Relaxed structures: Pnma Ca2SiO4(110) on Pna21 MgGeN2(100)

1 cell of Ca2SiO4(110) on 2 of MgGeN2(100), with [001] along [001]; the film is strained by +1.8% and +1.0% in the plane and −1.0% along its normal. The learned potential PET-MAD placed the film on the substrate, for up to three pairs of terminations. DFT then relaxed up to 6 Å on each side of the interface, with the rest of the substrate held and the rest of the film rigid, and the same atoms of each slab alone.

The interface (28 Ca, 28 Ge, 28 Mg, 56 N, 56 O and 14 Si atoms), relaxed in r2SCAN+rVV10:
210
Lattice="5.1618 0 0 0 13.1862 0 0 0 53.76" pbc="T T F"
N 0.492 5.69 6.8
N 0.492 12.284 6.8
Mg 2.482 5.778 6.895
Mg 2.482 12.371 6.895
N 0.689 2.592 7.094
N 0.689 9.185 7.094
Ge 2.422 2.523 7.322
Ge 2.422 9.116 7.322
Mg 5.158 0.777 7.739
N 3.291 4.041 7.656
Ge 0.016 4.23 7.684
Mg 5.158 7.371 7.739
N 3.291 10.634 7.656
Ge 0.016 10.823 7.684
N 3.08 0.938 7.887
N 3.08 7.531 7.887
N 0.474 4.229 9.553
N 0.474 10.822 9.553
Ge 2.527 0.809 9.727
Mg 2.58 4.145 9.681
Ge 2.527 7.402 9.727
Mg 2.58 10.738 9.681
N 0.685 0.702 9.762
N 0.685 7.295 9.762
N 3.282 5.895 10.436
N 3.282 12.488 10.436
Mg 5.161 2.481 10.547
Ge 5.144 5.75 10.493
Mg 5.161 9.074 10.547
Ge 5.144 12.343 10.493
N 3.063 2.346 10.634
N 3.063 8.939 10.634
N 0.488 5.648 12.289
N 0.488 12.241 12.289
Ge 2.541 2.467 12.434
Mg 2.58 5.781 12.372
Ge 2.541 9.06 12.434
Mg 2.58 12.374 12.372
N 0.681 2.59 12.509
N 0.681 9.183 12.509
N 3.262 4.004 13.169
Ge 5.122 4.126 13.244
N 3.262 10.597 13.169
Ge 5.122 10.719 13.244
Mg 0 0.812 13.306
Mg 0 7.405 13.306
N 3.069 0.945 13.389
N 3.069 7.538 13.389
N 0.488 4.242 15.035
N 0.488 10.835 15.035
Mg 2.58 4.109 15.118
Mg 2.58 10.702 15.118
Ge 2.541 0.83 15.18
Ge 2.541 7.423 15.18
N 0.681 0.707 15.255
N 0.681 7.3 15.255
N 3.262 5.886 15.914
N 3.262 12.479 15.914
Ge 5.122 5.763 15.989
Ge 5.122 12.356 15.989
N 3.069 2.351 16.134
Mg 0 2.484 16.051
N 3.069 8.944 16.134
Mg 0 9.077 16.051
N 0.488 5.648 17.78
N 0.488 12.241 17.78
Ge 2.541 2.467 17.925
Mg 2.58 5.781 17.863
Ge 2.541 9.06 17.925
Mg 2.58 12.374 17.863
N 0.681 2.59 18
N 0.681 9.183 18
N 3.262 4.004 18.66
Ge 5.122 4.126 18.735
N 3.262 10.597 18.66
Ge 5.122 10.719 18.735
Mg 0 0.812 18.797
Mg 0 7.405 18.797
N 3.069 0.945 18.88
N 3.069 7.538 18.88
N 0.485 4.261 20.516
N 0.479 10.813 20.549
Mg 2.577 4.126 20.628
Mg 2.579 10.673 20.607
N 0.687 0.681 20.726
Ge 2.546 0.848 20.668
N 0.701 7.297 20.732
Ge 2.558 7.427 20.684
N 3.273 5.901 21.419
Ge 5.1 12.363 21.438
N 3.258 12.462 21.358
Mg 5.136 2.47 21.461
Ge 5.129 5.782 21.484
N 3.051 2.362 21.6
Mg 0.009 9.012 21.551
N 3.061 8.951 21.665
N 0.511 5.653 23.263
N 0.454 12.245 23.303
Mg 2.542 12.357 23.285
Ge 2.498 2.418 23.434
N 0.637 2.544 23.372
Mg 2.616 5.832 23.422
Ge 2.628 8.941 23.525
N 0.726 9.127 23.596
Ge 5.003 10.649 23.907
Ge 5.064 4.076 24
N 3.241 3.996 24.139
N 3.249 10.605 24.186
N 2.901 0.857 24.281
Mg 4.931 0.905 24.277
Mg 0.082 7.31 24.539
N 3.177 7.532 24.497
O 0.441 4.13 25.726
O 0.052 1.296 26.226
Ca 2.162 0.209 26.29
O 0.906 7.028 26.31
Ca 3.002 4.68 26.628
Si 0.549 2.798 26.699
O 2.131 2.577 26.945
Ca 2.801 8.334 26.881
Si 0.509 6.655 27.844
O 4.707 3.295 27.88
O 4.04 6.496 27.924
O 3.473 12.57 28.149
Ca 3.509 1.598 28.383
O 1.354 5.339 28.406
O 3.605 9.846 28.354
O 1.171 7.865 28.74
Si 3.016 11.212 29.008
O 1.402 11.2 29.128
O 1.503 1.629 29.417
Ca 2.728 6.55 29.837
Ca 0.372 3.825 29.854
Ca 0.205 12.846 29.897
Ca 0.104 9.472 30.028
O 3.746 11.366 30.501
O 3.854 1.637 30.732
Si 2.223 1.657 30.886
O 4.189 5.084 31.206
O 4.19 7.697 31.18
O 1.59 0.373 31.636
O 1.591 2.975 31.597
O 1.315 6.432 31.947
Si 4.844 6.393 31.963
O 1.107 9.973 32.207
Ca 2.677 11.807 32.661
Ca 0.055 1.617 32.836
Ca 2.636 8.209 32.837
Ca 2.595 4.609 33.01
O 4.163 6.444 33.465
Si 0.427 10.025 33.709
O 3.957 9.989 33.725
O 3.681 2.857 34.036
O 3.682 0.254 34.072
O 1.099 8.728 34.494
O 1.103 11.33 34.455
O 1.376 1.596 34.805
Si 3.008 1.559 34.82
O 1.583 5.14 35.066
Ca 0.016 6.976 35.52
Ca 0.055 3.375 35.695
Ca 2.636 9.969 35.695
Ca 0.094 12.961 35.866
O 3.69 1.61 36.321
Si 2.264 5.191 36.567
O 3.896 5.152 36.582
O 4.171 8.609 36.932
O 4.171 11.213 36.895
O 1.591 6.497 37.313
O 1.59 3.895 37.352
Si 4.844 9.915 37.679
O 1.315 9.954 37.663
O 1.107 0.308 37.923
Ca 2.677 2.143 38.377
Ca 0.055 5.139 38.552
Ca 2.636 11.731 38.553
Ca 2.595 8.13 38.726
O 4.163 9.966 39.181
O 3.957 0.325 39.441
Si 0.427 0.36 39.425
O 3.682 3.775 39.788
O 3.681 6.379 39.752
O 1.103 1.665 40.171
O 1.099 12.25 40.21
Si 3.019 5.085 40.524
O 1.391 5.077 40.581
O 1.5 8.586 40.727
Ca 0.011 10.41 41.222
Ca 2.629 0.361 41.366
Ca 0.008 6.984 41.495
Ca 0.081 3.277 41.575
O 3.737 5.074 42.016
O 3.865 8.712 42.103
Si 2.257 8.678 42.202
O 4.16 12.149 42.502
O 4.142 1.571 42.702
O 1.674 10.057 42.868
O 1.721 7.356 43.017
O 1.274 0.227 43.424
Si 4.796 0.206 43.382
O 1.111 3.651 43.724
Ca 2.515 5.529 43.799
Ca 2.603 11.57 44.052
Ca 2.633 1.875 44.466
O 4.039 0.074 44.825
Si 0.496 3.862 45.225
O 4.024 3.883 45.293
O 1.192 5.246 45.816
O 1.226 2.729 46.188
Ca 2.652 4.156 46.96

The strained slab of Pnma Ca2SiO4(110) alone (28 Ca, 56 O and 14 Si atoms), relaxed in r2SCAN+rVV10:
98
Lattice="5.1618 0 0 0 13.1862 0 0 0 35.84" pbc="T T F"
Ca 2.611 2.588 6.662
O 4.036 4.017 7.416
O 4.078 1.5 7.789
O 1.244 2.871 8.305
Si 4.77 2.886 8.383
O 1.233 6.674 8.789
Ca 2.639 4.863 9.154
Ca 2.678 8.342 9.606
Ca 2.757 1.216 9.823
O 4.16 3.094 9.884
Si 0.478 6.528 10.236
O 3.999 6.505 10.197
O 3.56 12.576 10.593
O 3.606 9.88 10.735
O 1.133 5.159 10.905
O 1.115 7.763 11.127
Si 3.015 11.255 11.405
O 1.406 11.219 11.499
O 1.536 1.675 11.598
Ca 0.025 3.462 12.047
Ca 0.106 12.948 12.12
Ca 2.635 6.346 12.266
Ca 0.096 9.517 12.396
O 3.768 11.345 12.882
O 3.881 1.663 13.03
Si 2.253 1.666 13.093
O 4.149 7.664 13.392
O 4.199 5.058 13.458
O 1.589 2.978 13.825
O 1.588 0.376 13.864
O 1.313 6.435 14.175
Si 4.842 6.396 14.191
O 1.105 9.976 14.435
Ca 2.675 11.81 14.889
Ca 0.053 1.62 15.063
Ca 2.634 8.212 15.065
Ca 2.593 4.611 15.238
O 4.161 6.447 15.692
Si 0.425 10.027 15.937
O 3.954 9.992 15.953
O 3.68 0.256 16.3
O 3.678 2.86 16.264
O 1.097 8.731 16.722
O 1.101 11.332 16.683
O 1.374 1.599 17.032
Si 3.006 1.562 17.048
O 1.581 5.142 17.294
Ca 0.014 6.978 17.748
Ca 0.053 3.378 17.923
Ca 2.634 9.971 17.922
Ca 0.092 12.964 18.094
O 3.688 1.613 18.549
Si 2.261 5.194 18.795
O 3.894 5.155 18.81
O 4.169 11.216 19.123
O 4.168 8.611 19.16
O 1.589 6.5 19.541
O 1.588 3.897 19.58
Si 4.842 9.918 19.907
O 1.313 9.957 19.891
O 1.105 0.311 20.151
Ca 2.675 2.146 20.605
Ca 0.053 5.142 20.779
Ca 2.634 11.734 20.781
Ca 2.593 8.133 20.954
O 4.161 9.969 21.409
O 3.954 0.327 21.669
Si 0.425 0.363 21.653
O 3.68 3.778 22.016
O 3.678 6.382 21.98
O 1.101 1.668 22.399
O 1.097 12.252 22.438
O 1.389 5.08 22.809
Si 3.017 5.088 22.752
O 1.498 8.588 22.954
Ca 0.009 10.412 23.45
Ca 2.627 0.364 23.594
Ca 0.006 6.986 23.723
Ca 0.079 3.28 23.803
O 3.735 5.076 24.244
O 3.863 8.715 24.331
Si 2.255 8.681 24.43
O 4.158 12.152 24.729
O 4.14 1.573 24.929
O 1.672 10.06 25.096
O 1.719 7.359 25.245
Si 4.794 0.208 25.61
O 1.272 0.23 25.652
O 1.109 3.654 25.952
Ca 2.513 5.532 26.027
Ca 2.601 11.573 26.28
Ca 2.631 1.878 26.694
O 4.037 0.077 27.053
Si 0.494 3.865 27.453
O 4.022 3.886 27.521
O 1.19 5.248 28.044
O 1.224 2.732 28.416
Ca 2.65 4.159 29.188
